Relaxed structures from a DFT study of CF3 adsorbed on hydroxylated monoclinic ZrO2(-111), with 4.5 bridging OH per nm²

They can include metastable forms and reference structures, such as a clean host or a free molecule. Learned potentials proposed many of the starting structures, and made any amorphous part.

A slab (CF3H12O78Zr36, net moment 1 μB), relaxed in r2SCAN+rVV10 with the first 45 atoms held:
130
Lattice="11.9703 0 0 -4.9808 11.1149 0 0 0 27" pbc="T T F"
H 0.136 2.003 5.001
H 6.455 5.707 5.001
H 0.808 9.414 5
H 7.439 2.711 5.131
H 1.79 6.416 5.131
H -3.862 10.115 5.135
O -0.314 2.757 5.399
O 6.005 6.461 5.4
O 0.357 10.167 5.4
O 7.946 3.331 5.665
O 2.297 7.037 5.664
O -3.355 10.739 5.665
O 10.665 0.424 6.316
O 5.014 4.129 6.315
O -0.636 7.834 6.316
O 4.149 0.677 6.63
O 8.146 0.699 6.563
Zr 9.684 2.355 6.648
O -1.501 4.382 6.631
O 2.496 4.404 6.561
Zr 4.033 6.059 6.648
O -3.155 8.109 6.562
O 4.819 8.087 6.63
Zr -1.617 9.764 6.647
Zr 3.741 2.632 7.046
Zr -1.91 6.337 7.046
Zr 4.411 10.042 7.046
Zr 6.226 0.108 7.101
Zr 0.575 3.813 7.1
Zr 6.894 7.518 7.101
O 1.75 2.014 7.175
O 8.07 5.719 7.178
O 2.42 9.424 7.178
Zr 0.501 0.4 7.405
Zr 6.821 4.106 7.405
Zr 1.17 7.811 7.405
O 5.89 2.14 7.743
O 0.24 5.845 7.743
O 6.559 9.55 7.743
O -0.659 2.231 8.026
O 5.661 5.936 8.027
O 0.011 9.641 8.027
O 8.57 3.07 8.241
O 2.919 6.775 8.241
O -2.731 10.48 8.24
O 3.804 3.023 8.999
O -1.864 6.695 8.994
O 4.468 10.426 8.989
O 6.676 0.193 9.325
O 1.035 3.898 9.328
O 7.359 7.602 9.302
O 6.56 4.011 9.545
O 0.91 7.716 9.544
O 0.246 0.317 9.552
Zr -0.095 5.714 9.833
Zr 6.236 9.442 9.839
Zr 5.543 2.034 9.855
O 4.241 0.453 10.044
O -1.415 4.164 10.031
O 4.919 7.883 10.026
Zr 6.034 6.032 10.134
Zr -0.27 2.346 10.172
Zr 0.382 9.738 10.168
Zr 8.614 3.545 10.26
Zr 2.979 7.264 10.251
Zr -2.687 10.954 10.269
O 9.743 1.723 10.434
O 4.096 5.455 10.414
O -1.573 9.12 10.403
Zr 8.418 0.155 10.579
Zr -2.887 7.555 10.584
Zr 2.819 3.841 10.663
O 1.784 1.873 10.911
O 8.085 5.564 10.903
O 2.445 9.287 10.892
O 7.299 1.989 11.123
O 1.626 5.688 11.123
O -4.014 9.384 11.116
O 5.205 10.28 11.449
O 4.541 2.871 11.479
O -1.101 6.603 11.451
O -0.213 2.838 12.207
O 6.065 6.496 12.185
O 0.417 10.162 12.209
O 8.948 3.653 12.418
O 3.295 7.356 12.428
O -2.338 11.006 12.402
O 8.087 0.036 12.691
O -3.242 7.425 12.699
O 2.541 3.756 12.918
Zr 1.499 1.764 13.043
Zr 7.821 5.454 13.039
Zr 2.164 9.191 13.045
Zr 1.986 5.768 13.209
O 0.255 0.157 13.311
Zr 7.779 2.062 13.322
Zr -3.538 9.476 13.333
O 6.547 3.858 13.364
Zr -1.107 6.923 13.392
Zr 5.245 10.686 13.376
Zr 4.641 3.032 13.501
O 0.93 7.568 13.466
O 5.814 1.39 13.729
O 9.834 1.518 13.74
Zr 5.069 7.399 13.675
Zr -1.359 3.526 13.805
O 0.107 5.157 13.772
O -1.49 8.873 13.81
O 6.488 8.903 13.8
Zr -0.718 10.855 13.813
O 3.301 1.611 14.131
O -2.376 5.443 14.146
O 3.97 9.166 14.131
O 3.609 6.056 14.595
O 6.555 6.24 14.741
O 0.352 2.552 14.774
O 1.039 10.003 14.782
O 8.673 3.075 15.048
O -2.667 10.46 15.061
H 3.904 5.347 15.204
H 6.249 5.518 15.304
H 0.902 3.055 15.385
H 0.91 9.312 15.439
H 1.89 0.108 15.471
H 8.235 3.802 15.503
O 4.604 3.836 15.555
F 2.629 3.521 16.541
C 4.011 3.397 16.62
F 4.243 2.094 16.891
F 4.356 4.089 17.73

A slab (CF3H12O78Zr36, net moment 1 μB), relaxed in r2SCAN+rVV10 with the first 45 atoms held:
130
Lattice="11.9703 0 0 -4.9808 11.1149 0 0 0 27" pbc="T T F"
H 0.136 2.003 5.001
H 6.455 5.707 5.001
H 0.808 9.414 5
H 7.439 2.711 5.131
H 1.79 6.416 5.131
H -3.862 10.115 5.135
O -0.314 2.757 5.399
O 6.005 6.461 5.4
O 0.357 10.167 5.4
O 7.946 3.331 5.665
O 2.297 7.037 5.664
O -3.355 10.739 5.665
O 10.665 0.424 6.316
O 5.014 4.129 6.315
O -0.636 7.834 6.316
O 4.149 0.677 6.63
O 8.146 0.699 6.563
Zr 9.684 2.355 6.648
O -1.501 4.382 6.631
O 2.496 4.404 6.561
Zr 4.033 6.059 6.648
O -3.155 8.109 6.562
O 4.819 8.087 6.63
Zr -1.617 9.764 6.647
Zr 3.741 2.632 7.046
Zr -1.91 6.337 7.046
Zr 4.411 10.042 7.046
Zr 6.226 0.108 7.101
Zr 0.575 3.813 7.1
Zr 6.894 7.518 7.101
O 1.75 2.014 7.175
O 8.07 5.719 7.178
O 2.42 9.424 7.178
Zr 0.501 0.4 7.405
Zr 6.821 4.106 7.405
Zr 1.17 7.811 7.405
O 5.89 2.14 7.743
O 0.24 5.845 7.743
O 6.559 9.55 7.743
O -0.659 2.231 8.026
O 5.661 5.936 8.027
O 0.011 9.641 8.027
O 8.57 3.07 8.241
O 2.919 6.775 8.241
O -2.731 10.48 8.24
O 3.807 3.006 8.99
O -1.845 6.743 8.976
O 4.457 10.436 8.993
O 6.691 0.199 9.328
O 1.034 3.903 9.31
O 7.354 7.613 9.314
O 0.247 0.327 9.543
O 0.911 7.73 9.546
O 6.561 4.005 9.553
Zr -0.097 5.739 9.837
Zr 5.569 2.023 9.859
Zr 6.22 9.459 9.855
O 4.247 0.466 10.013
O -1.415 4.167 9.973
O 4.925 7.877 9.996
Zr -0.288 2.347 10.162
Zr 6.041 6.042 10.152
Zr 0.394 9.75 10.187
Zr 8.622 3.549 10.26
Zr 2.975 7.288 10.258
Zr -2.678 10.974 10.258
O 9.743 1.73 10.431
O 4.097 5.437 10.42
O -1.552 9.138 10.444
Zr 8.436 0.131 10.629
Zr 2.785 3.867 10.564
Zr -2.885 7.573 10.568
O 1.778 1.889 10.885
O 8.093 5.587 10.858
O 2.447 9.3 10.896
O 1.661 5.697 11.085
O -3.996 9.423 11.107
O 7.307 1.958 11.156
O -1.182 6.518 11.418
O 5.211 10.313 11.444
O 4.547 2.898 11.462
O -0.198 2.925 12.178
O 6.094 6.493 12.194
O 0.462 10.304 12.208
O 8.967 3.683 12.383
O 3.41 7.392 12.353
O -2.307 11.097 12.395
O 2.469 3.811 12.673
O -3.217 7.476 12.682
O 3.142 11.087 12.814
O 0.861 7.61 12.873
Zr 1.528 1.822 13.016
Zr 7.877 5.482 13.007
Zr 2.163 9.152 13.069
O 0.265 0.223 13.24
Zr 2.092 5.852 13.23
Zr 7.745 2.092 13.342
O 6.566 3.904 13.271
Zr -1.057 7.008 13.335
Zr -3.536 9.525 13.304
Zr 4.578 3.329 13.404
Zr 5.285 10.717 13.428
O 9.85 1.603 13.692
Zr -1.358 3.558 13.768
Zr 5.047 7.253 13.753
O 6.457 8.933 13.774
O -1.47 8.953 13.771
Zr -0.673 10.999 13.778
O 5.811 1.531 13.878
O 0.26 5.33 13.935
O 4.064 5.304 14.001
O 3.312 1.815 14.108
O -2.291 5.468 14.084
O 2.835 7.607 14.637
O 0.389 2.622 14.743
O 6.789 6.269 14.725
O 1.016 9.955 14.763
O 8.64 3.152 15.02
O -2.67 10.572 15.011
H 0.892 3.247 15.276
H 1.843 0.186 15.434
H 8.178 3.883 15.446
H 7.243 6.821 15.369
O 4.409 10.235 15.383
H 1.535 10.421 15.428
H 2.644 7.737 15.571
F 5.091 8.133 15.993
C 4.641 9.494 16.37
F 3.553 9.211 17.137
F 5.618 9.881 17.205

A slab (CF3H12O78Zr36, net moment 1 μB), relaxed in r2SCAN+rVV10 with the first 45 atoms held:
130
Lattice="11.9703 0 0 -4.9808 11.1149 0 0 0 27" pbc="T T F"
H 0.136 2.003 5.001
H 6.455 5.707 5.001
H 0.808 9.414 5
H 7.439 2.711 5.131
H 1.79 6.416 5.131
H -3.862 10.115 5.135
O -0.314 2.757 5.399
O 6.005 6.461 5.4
O 0.357 10.167 5.4
O 7.946 3.331 5.665
O 2.297 7.037 5.664
O -3.355 10.739 5.665
O 10.665 0.424 6.316
O 5.014 4.129 6.315
O -0.636 7.834 6.316
O 4.149 0.677 6.63
O 8.146 0.699 6.563
Zr 9.684 2.355 6.648
O -1.501 4.382 6.631
O 2.496 4.404 6.561
Zr 4.033 6.059 6.648
O -3.155 8.109 6.562
O 4.819 8.087 6.63
Zr -1.617 9.764 6.647
Zr 3.741 2.632 7.046
Zr -1.91 6.337 7.046
Zr 4.411 10.042 7.046
Zr 6.226 0.108 7.101
Zr 0.575 3.813 7.1
Zr 6.894 7.518 7.101
O 1.75 2.014 7.175
O 8.07 5.719 7.178
O 2.42 9.424 7.178
Zr 0.501 0.4 7.405
Zr 6.821 4.106 7.405
Zr 1.17 7.811 7.405
O 5.89 2.14 7.743
O 0.24 5.845 7.743
O 6.559 9.55 7.743
O -0.659 2.231 8.026
O 5.661 5.936 8.027
O 0.011 9.641 8.027
O 8.57 3.07 8.241
O 2.919 6.775 8.241
O -2.731 10.48 8.24
O 3.804 3.025 8.999
O -1.863 6.695 8.994
O 4.467 10.426 8.988
O 6.675 0.192 9.324
O 1.035 3.897 9.328
O 7.358 7.602 9.302
O 6.559 4.012 9.544
O 0.911 7.715 9.544
O 0.245 0.317 9.55
Zr -0.095 5.713 9.833
Zr 6.236 9.443 9.838
Zr 5.541 2.034 9.857
O 4.24 0.453 10.044
O -1.417 4.164 10.029
O 4.919 7.884 10.027
Zr 6.034 6.032 10.135
Zr -0.271 2.347 10.171
Zr 0.382 9.738 10.167
Zr 8.613 3.546 10.259
Zr 2.98 7.263 10.251
Zr -2.687 10.954 10.267
O 9.743 1.723 10.433
O 4.097 5.456 10.416
O -1.572 9.12 10.403
Zr 8.417 0.156 10.578
Zr -2.887 7.554 10.584
Zr 2.82 3.839 10.667
O 1.783 1.871 10.91
O 8.083 5.565 10.903
O 2.445 9.285 10.893
O 7.299 1.989 11.117
O 1.626 5.686 11.125
O -4.015 9.385 11.112
O 5.204 10.284 11.446
O 4.538 2.869 11.484
O -1.098 6.6 11.453
O -0.209 2.847 12.205
O 6.062 6.498 12.189
O 0.418 10.163 12.208
O 8.949 3.652 12.415
O 3.297 7.355 12.431
O -2.339 11.004 12.4
O 8.086 0.037 12.691
O -3.238 7.428 12.694
O 2.541 3.753 12.932
Zr 1.501 1.765 13.04
Zr 7.818 5.453 13.042
Zr 2.165 9.191 13.044
Zr 1.987 5.771 13.206
O 0.255 0.166 13.313
Zr 7.773 2.064 13.32
O 6.544 3.854 13.342
Zr -3.54 9.475 13.329
Zr -1.106 6.925 13.393
Zr 5.244 10.689 13.372
Zr 4.634 3.039 13.511
O 0.931 7.57 13.464
O 5.804 1.395 13.72
O 9.838 1.523 13.731
Zr 5.074 7.399 13.679
Zr -1.369 3.527 13.798
O 0.114 5.157 13.793
O -1.489 8.873 13.814
O 6.48 8.918 13.785
Zr -0.72 10.854 13.808
O 3.297 1.602 14.14
O -2.373 5.442 14.141
O 3.969 9.165 14.133
O 3.613 6.044 14.6
O 6.605 6.292 14.713
O 0.349 2.556 14.784
O 1.039 10.007 14.779
O 8.655 3.064 15.04
O -2.681 10.453 15.061
H 3.894 5.356 15.239
H 0.877 3.142 15.337
H 0.912 9.32 15.441
H 1.862 0.1 15.455
H 8.185 3.735 15.547
H 6.479 5.704 15.468
O 4.591 3.834 15.56
C 5.215 3.558 16.647
F 5.62 2.272 16.753
F 6.398 4.308 16.781
F 4.513 3.842 17.764

A slab (CF3H12O78Zr36, net moment 1 μB), relaxed in r2SCAN+rVV10 with the first 45 atoms held:
130
Lattice="11.9703 0 0 -4.9808 11.1149 0 0 0 27" pbc="T T F"
H 0.136 2.003 5.001
H 6.455 5.707 5.001
H 0.808 9.414 5
H 7.439 2.711 5.131
H 1.79 6.416 5.131
H -3.862 10.115 5.135
O -0.314 2.757 5.399
O 6.005 6.461 5.4
O 0.357 10.167 5.4
O 7.946 3.331 5.665
O 2.297 7.037 5.664
O -3.355 10.739 5.665
O 10.665 0.424 6.316
O 5.014 4.129 6.315
O -0.636 7.834 6.316
O 4.149 0.677 6.63
O 8.146 0.699 6.563
Zr 9.684 2.355 6.648
O -1.501 4.382 6.631
O 2.496 4.404 6.561
Zr 4.033 6.059 6.648
O -3.155 8.109 6.562
O 4.819 8.087 6.63
Zr -1.617 9.764 6.647
Zr 3.741 2.632 7.046
Zr -1.91 6.337 7.046
Zr 4.411 10.042 7.046
Zr 6.226 0.108 7.101
Zr 0.575 3.813 7.1
Zr 6.894 7.518 7.101
O 1.75 2.014 7.175
O 8.07 5.719 7.178
O 2.42 9.424 7.178
Zr 0.501 0.4 7.405
Zr 6.821 4.106 7.405
Zr 1.17 7.811 7.405
O 5.89 2.14 7.743
O 0.24 5.845 7.743
O 6.559 9.55 7.743
O -0.659 2.231 8.026
O 5.661 5.936 8.027
O 0.011 9.641 8.027
O 8.57 3.07 8.241
O 2.919 6.775 8.241
O -2.731 10.48 8.24
O 3.8 3.015 8.988
O -1.867 6.691 8.998
O 4.473 10.439 8.99
O 6.681 0.188 9.315
O 1.035 3.902 9.313
O 7.347 7.596 9.316
O 0.23 0.305 9.541
O 0.907 7.72 9.547
O 6.542 4.022 9.554
Zr 5.577 2.042 9.843
Zr -0.107 5.725 9.85
Zr 6.224 9.438 9.851
O 4.25 0.458 10.019
O 4.907 7.873 10.028
Zr -0.279 2.321 10.138
O -1.398 4.149 10.055
Zr 6.029 6.034 10.168
Zr 0.387 9.754 10.167
Zr -2.672 10.953 10.244
Zr 8.602 3.544 10.295
Zr 2.958 7.259 10.258
O 4.076 5.436 10.428
O -1.563 9.12 10.412
O 9.737 1.749 10.523
Zr 8.417 0.165 10.576
Zr 2.77 3.856 10.581
Zr -2.891 7.557 10.583
O 1.802 1.86 10.847
O 8.048 5.571 10.944
O 2.441 9.284 10.888
O 1.631 5.693 11.127
O -4.007 9.401 11.116
O 7.262 1.996 11.218
O 4.535 2.901 11.456
O -1.14 6.577 11.463
O 5.199 10.289 11.452
O -0.178 2.717 12.205
O 6.04 6.531 12.243
O 0.431 10.22 12.213
O 3.286 7.356 12.41
O -2.3 11.053 12.391
O 8.088 0.037 12.691
O 2.403 3.731 12.694
O 9.044 3.825 12.686
O -3.221 7.461 12.682
Zr 1.599 1.715 12.994
Zr 2.166 9.189 13.021
Zr 7.722 5.564 13.088
O 0.241 0.167 13.232
Zr 7.72 2.067 13.27
O 6.577 3.887 13.326
Zr 2.076 5.775 13.315
O 0.894 7.573 13.284
Zr -3.575 9.498 13.331
Zr 4.582 3.264 13.388
Zr -1.084 7.02 13.39
Zr 5.241 10.679 13.387
O 5.823 1.472 13.825
Zr -1.167 3.417 13.756
O 0.04 5.184 13.846
O 4.115 5.224 13.793
Zr 4.893 7.266 13.823
O -1.479 8.947 13.8
Zr -0.675 10.952 13.796
O 9.741 1.545 13.911
O 6.467 8.915 13.863
O 3.347 1.749 14.132
O 3.957 9.181 14.127
O -2.588 5.915 14.519
O 0.537 2.459 14.743
O 6.561 6.299 14.819
O 1.05 9.97 14.776
O 2.93 6.845 15.033
O -2.699 10.565 15.016
H 9.518 5.316 15.273
H 1.57 10.569 15.322
H 1.818 0.19 15.425
H 7.102 6.844 15.4
H 2.46 7.586 15.431
H 0.995 2.918 15.452
F 7.856 2.608 15.582
O 9.891 3.627 15.783
C 9.046 2.936 16.418
F 9.444 1.725 16.838
F 8.471 3.551 17.463

A slab (H12O78Zr36), relaxed in r2SCAN+rVV10 with the first 45 atoms held:
126
Lattice="11.9703 0 0 -4.9808 11.1149 0 0 0 27" pbc="T T F"
H 0.136 2.003 5.001
H 6.455 5.707 5.001
H 0.808 9.414 5
H 7.439 2.711 5.131
H 1.79 6.416 5.131
H -3.862 10.115 5.135
O -0.314 2.757 5.399
O 6.005 6.461 5.4
O 0.357 10.167 5.4
O 7.946 3.331 5.665
O 2.297 7.037 5.664
O -3.355 10.739 5.665
O 10.665 0.424 6.316
O 5.014 4.129 6.315
O -0.636 7.834 6.316
O 4.149 0.677 6.63
O 8.146 0.699 6.563
Zr 9.684 2.355 6.648
O -1.501 4.382 6.631
O 2.496 4.404 6.561
Zr 4.033 6.059 6.648
O -3.155 8.109 6.562
O 4.819 8.087 6.63
Zr -1.617 9.764 6.647
Zr 3.741 2.632 7.046
Zr -1.91 6.337 7.046
Zr 4.411 10.042 7.046
Zr 6.226 0.108 7.101
Zr 0.575 3.813 7.1
Zr 6.894 7.518 7.101
O 1.75 2.014 7.175
O 8.07 5.719 7.178
O 2.42 9.424 7.178
Zr 0.501 0.4 7.405
Zr 6.821 4.106 7.405
Zr 1.17 7.811 7.405
O 5.89 2.14 7.743
O 0.24 5.845 7.743
O 6.559 9.55 7.743
O -0.659 2.231 8.026
O 5.661 5.936 8.027
O 0.011 9.641 8.027
O 8.57 3.07 8.241
O 2.919 6.775 8.241
O -2.731 10.48 8.24
O 3.791 3.027 8.992
O -1.857 6.704 8.992
O 4.474 10.437 8.983
O 6.676 0.195 9.316
O 1.047 3.897 9.33
O 7.355 7.599 9.311
O 6.562 4.022 9.542
O 0.909 7.72 9.547
O 0.257 0.328 9.556
Zr -0.083 5.725 9.84
Zr 6.233 9.441 9.843
Zr 5.543 2.045 9.871
O 4.236 0.459 10.018
O -1.402 4.172 10.018
O 4.913 7.884 9.994
Zr 6.041 6.037 10.148
Zr -0.266 2.355 10.177
Zr 2.969 7.277 10.25
Zr 0.381 9.753 10.158
Zr 8.62 3.556 10.263
Zr -2.683 10.959 10.271
O 9.759 1.729 10.429
O 4.09 5.45 10.425
O -1.57 9.129 10.407
Zr 8.423 0.164 10.565
Zr 2.837 3.849 10.639
Zr -2.881 7.56 10.586
O 1.795 1.891 10.939
O 8.082 5.579 10.894
O 2.43 9.303 10.873
O 7.32 1.988 11.094
O 1.648 5.686 11.12
O -4.015 9.386 11.108
O 4.543 2.879 11.45
O 5.202 10.281 11.444
O -1.097 6.601 11.452
O -0.191 2.874 12.209
O 6.044 6.525 12.172
O 0.42 10.207 12.197
O 9.002 3.659 12.395
O 3.299 7.407 12.363
O -2.34 11.008 12.396
O 8.096 0.049 12.676
O -3.238 7.442 12.693
O 2.63 3.849 12.834
Zr 7.796 5.468 13.044
Zr 2.17 9.221 13.029
Zr 1.509 1.765 13.05
O 6.582 3.83 13.162
O 0.256 0.188 13.264
Zr 7.778 2.072 13.306
Zr 2.012 5.834 13.278
Zr -3.558 9.476 13.337
Zr -1.107 6.941 13.396
O 0.919 7.608 13.423
Zr 5.244 10.689 13.377
Zr 4.664 3.08 13.565
Zr 4.991 7.367 13.716
O 5.835 1.406 13.778
O 9.844 1.528 13.768
Zr -1.366 3.552 13.793
O -1.494 8.889 13.824
O 6.48 8.927 13.838
Zr -0.719 10.876 13.797
O 0.127 5.197 13.866
O 3.286 1.627 14.118
O -2.373 5.458 14.124
O 3.953 9.187 14.129
O 3.521 6.181 14.55
O 6.513 6.14 14.695
O 0.386 2.572 14.769
O 1.029 10.001 14.768
O 8.627 3.119 15.016
H 6.062 5.357 15.093
O -2.702 10.479 15.053
H 0.904 3.153 15.335
O 4.779 4.042 15.317
H 4.19 4.809 15.445
H 0.886 9.282 15.392
H 1.837 0.117 15.46
H 8.169 3.827 15.483
